Relaxed surfaces of Fe2O3 (R-3c)

Miller indices refer to the conventional cell with roughly a = 5.0 Å, c = 13.7 Å. A slab's termination, or an adsorbate's site, needn't be the most stable one. Unless it was free, the lattice is the bulk crystal's, which may come from another functional.

A (01-12) slab (12 Fe and 18 O atoms), relaxed in r2SCAN+rVV10:
30
Lattice="4.9976 0 0 0 5.4048 0 0 0 23.7091" pbc="T T F"
O 3.291 1.188 7.107
O 4.203 3.89 7.108
Fe 4.805 2.149 7.53
Fe 2.69 4.851 7.528
O 0.962 0.642 8.107
O 1.536 3.344 8.108
Fe 2.405 1.846 8.919
Fe 0.093 4.549 8.919
O 4.194 2.527 9.364
O 3.301 5.23 9.364
O 1.713 1.69 10.71
O 0.785 4.392 10.71
Fe 4.988 2.459 11.088
Fe 2.508 5.162 11.088
O 4.023 0.98 11.855
O 3.474 3.682 11.855
Fe 2.508 2.203 12.621
Fe 4.989 4.905 12.622
O 1.713 0.27 12.999
O 0.786 2.973 12.999
O 3.302 2.135 14.345
O 4.195 4.837 14.345
Fe 2.406 0.113 14.79
Fe 0.094 2.817 14.79
O 0.963 1.318 15.601
O 1.537 4.02 15.602
Fe 2.692 2.513 16.179
Fe 4.806 5.216 16.181
O 3.293 0.773 16.601
O 4.205 3.474 16.602

A (01-12) slab with Fe2O beyond the crystal's formula (28 Fe and 40 O atoms), relaxed in r2SCAN+rVV10:
68
Lattice="5.4048 0 0 0 9.9951 0 0 0 27.2305" pbc="T T F"
O 2.485 0.503 7.223
O 5.188 1.995 7.224
Fe 4.346 0.387 7.329
Fe 1.644 2.112 7.328
O 1.67 3.364 8.731
O 4.373 9.13 8.731
O 4.314 4.281 8.898
O 1.611 8.213 8.898
Fe 5.123 2.625 9.12
Fe 2.42 9.869 9.12
Fe 2.594 4.889 9.329
Fe 5.296 7.605 9.329
O 0.958 0.973 9.89
O 3.66 1.525 9.89
O 1.051 5.945 9.91
O 3.754 6.548 9.91
Fe 4.871 0.09 10.717
Fe 2.169 2.409 10.717
Fe 4.984 5.016 10.7
Fe 2.281 7.478 10.7
O 0.267 3.258 11.069
O 2.926 4.178 11.128
O 0.224 8.315 11.128
O 2.97 9.236 11.069
O 4.78 0.788 12.49
O 2.077 1.711 12.49
O 4.79 5.77 12.473
O 2.087 6.724 12.473
Fe 0.145 2.513 12.84
Fe 2.853 4.997 12.844
Fe 0.151 7.497 12.844
Fe 2.847 9.981 12.84
O 4.074 3.471 13.615
O 1.372 4.027 13.615
O 4.074 8.467 13.615
O 1.372 9.023 13.615
Fe 2.599 2.513 14.391
Fe 5.295 4.997 14.386
Fe 2.593 7.497 14.386
Fe 5.301 9.981 14.391
O 3.369 0.788 14.741
O 0.666 1.711 14.741
O 3.359 5.77 14.758
O 0.656 6.724 14.758
O 5.222 4.179 16.102
O 2.52 8.315 16.102
O 2.476 3.258 16.162
O 5.179 9.236 16.162
Fe 3.277 0.09 16.513
Fe 0.575 2.409 16.513
Fe 3.165 5.016 16.531
Fe 0.462 7.478 16.531
O 1.786 0.973 17.341
O 4.488 1.525 17.341
O 1.692 5.946 17.321
O 4.395 6.548 17.321
Fe 0.15 4.889 17.901
Fe 2.852 7.605 17.901
Fe 3.026 2.625 18.111
Fe 0.323 9.869 18.111
O 3.835 4.281 18.333
O 1.132 8.213 18.333
O 1.073 3.364 18.5
O 3.776 9.13 18.5
Fe 3.802 0.386 19.902
Fe 1.1 2.112 19.902
O 0.258 0.503 20.007
O 2.961 1.995 20.007

A (01-12) slab with Fe2O beyond the crystal's formula (24 Fe and 34 O atoms), relaxed in r2SCAN+rVV10:
58
Lattice="4.9976 0 0 0 10.8097 0 0 0 23.7091" pbc="T T F"
O 4.045 9.011 6.927
O 3.282 1.093 7.057
O 4.116 3.931 7.121
Fe 4.725 2.137 7.528
Fe 4.949 7.568 7.539
Fe 2.715 10.163 7.476
Fe 2.478 4.668 7.644
O 1.085 6.063 7.806
O 0.9 0.545 8.081
O 1.434 3.162 8.072
O 1.557 8.721 8.159
Fe 0.105 4.565 8.823
Fe 2.349 1.692 8.902
Fe 2.543 7.285 8.996
Fe 0.106 9.901 8.999
O 4.083 2.481 9.343
O 3.259 5.374 9.275
O 3.294 10.577 9.34
O 4.287 7.979 9.391
O 0.775 4.402 10.646
O 1.666 1.664 10.686
O 1.749 7.084 10.76
O 0.8 9.796 10.752
Fe 4.948 2.494 11.014
Fe 2.487 5.182 11.063
Fe 2.528 10.539 11.097
Fe 0.035 7.842 11.16
O 3.999 0.99 11.825
O 3.449 3.699 11.82
O 4.047 6.368 11.889
O 3.497 9.077 11.884
Fe 2.464 2.225 12.549
Fe 0.011 4.885 12.646
Fe 4.968 10.337 12.612
Fe 2.549 7.573 12.695
O 0.75 2.983 12.949
O 1.699 0.271 12.957
O 0.833 8.403 13.023
O 1.724 5.665 13.063
O 3.209 2.088 14.318
O 4.237 4.693 14.434
O 3.413 7.586 14.366
O 4.202 10.299 14.369
Fe 2.393 0.166 14.71
Fe 4.953 2.782 14.713
Fe 0.15 8.375 14.808
Fe 2.393 5.502 14.886
O 0.941 1.346 15.55
O 1.065 6.905 15.637
O 1.599 9.522 15.628
O 1.414 4.004 15.903
Fe 0.021 5.399 16.065
Fe 2.547 2.499 16.17
Fe 2.771 7.93 16.181
Fe 4.782 10.713 16.234
O 3.38 6.136 16.589
O 4.214 8.974 16.652
O 3.452 1.056 16.782

A (01-12) slab with O4 beyond the crystal's formula (24 Fe and 40 O atoms, net moment 4 μB), relaxed in r2SCAN+rVV10:
64
Lattice="5.4048 0 0 0 9.9951 0 0 0 28.7788" pbc="T T F"
O 2.828 5.105 7.146
O 2.299 5.644 8.104
O 1.584 3.273 9.648
O 4.29 4.197 9.641
O 1.584 8.285 9.646
O 4.284 9.199 9.644
Fe 2.535 4.814 10.003
Fe 5.244 2.679 10.072
Fe 5.248 7.689 10.073
Fe 2.542 9.799 10.073
O 1.035 0.958 10.647
O 3.737 1.534 10.646
O 1.036 5.954 10.661
O 3.749 6.54 10.653
Fe 4.941 0.09 11.46
Fe 2.243 2.419 11.454
Fe 4.933 5.086 11.456
Fe 2.244 7.394 11.457
O 0.219 3.299 11.899
O 2.922 4.21 11.864
O 0.222 8.301 11.905
O 2.923 9.188 11.903
O 4.785 0.783 13.249
O 2.085 1.715 13.242
O 4.783 5.783 13.247
O 2.083 6.714 13.25
Fe 0.151 2.507 13.623
Fe 2.848 4.99 13.609
Fe 0.151 7.505 13.626
Fe 2.849 9.985 13.624
O 4.072 3.474 14.379
O 1.372 4.023 14.382
O 4.074 8.471 14.396
O 1.374 9.02 14.4
Fe 2.597 2.509 15.154
Fe 5.295 4.989 15.152
Fe 2.598 7.504 15.17
Fe 5.295 9.987 15.156
O 3.361 0.784 15.537
O 0.661 1.715 15.53
O 3.363 5.78 15.529
O 0.663 6.711 15.532
O 2.523 3.306 16.876
O 5.224 4.192 16.874
O 2.524 8.284 16.915
O 5.227 9.195 16.88
Fe 3.203 0.08 17.324
Fe 0.505 2.409 17.319
Fe 3.202 5.1 17.322
Fe 0.513 7.408 17.323
O 1.709 0.965 18.133
O 4.411 1.54 18.132
O 1.697 5.954 18.126
O 4.41 6.539 18.117
Fe 2.904 2.695 18.706
Fe 0.198 4.805 18.706
Fe 0.202 9.815 18.706
Fe 2.911 7.68 18.775
O 1.162 3.295 19.135
O 3.862 4.209 19.133
O 1.156 8.296 19.138
O 3.862 9.221 19.131
O 3.147 6.85 20.675
O 2.618 7.389 21.632

A (01-12) slab with Fe4O2 beyond the crystal's formula (16 Fe and 20 O atoms), relaxed in r2SCAN+rVV10:
36
Lattice="4.9976 0 0 0 5.4048 0 0 0 26.6673" pbc="T T F"
O 0.337 0.075 7.048
O 2.163 2.777 7.048
Fe 0.557 1.859 7.428
Fe 1.942 4.561 7.427
Fe 2.62 1.818 8.698
Fe 4.877 4.521 8.698
O 4.459 2.582 8.816
O 3.037 5.284 8.816
O 1.754 1.675 10.388
O 0.745 4.377 10.388
Fe 0.041 2.477 10.753
Fe 2.458 5.18 10.753
O 4.043 0.978 11.453
O 3.453 3.681 11.453
Fe 2.516 2.21 12.273
Fe 4.981 4.912 12.273
O 1.718 0.27 12.64
O 0.781 2.972 12.64
O 3.279 2.082 14.027
O 4.217 4.784 14.027
Fe 2.482 0.142 14.395
Fe 0.017 2.844 14.395
O 0.955 1.373 15.214
O 1.544 4.076 15.215
Fe 2.539 2.577 15.915
Fe 4.957 5.279 15.915
O 3.243 0.677 16.28
O 4.253 3.379 16.28
O 1.961 2.473 17.852
O 0.538 5.175 17.851
Fe 2.378 0.534 17.969
Fe 0.12 3.236 17.969
Fe 4.441 0.492 19.239
Fe 3.056 3.196 19.24
O 4.661 2.276 19.62
O 2.834 4.98 19.62
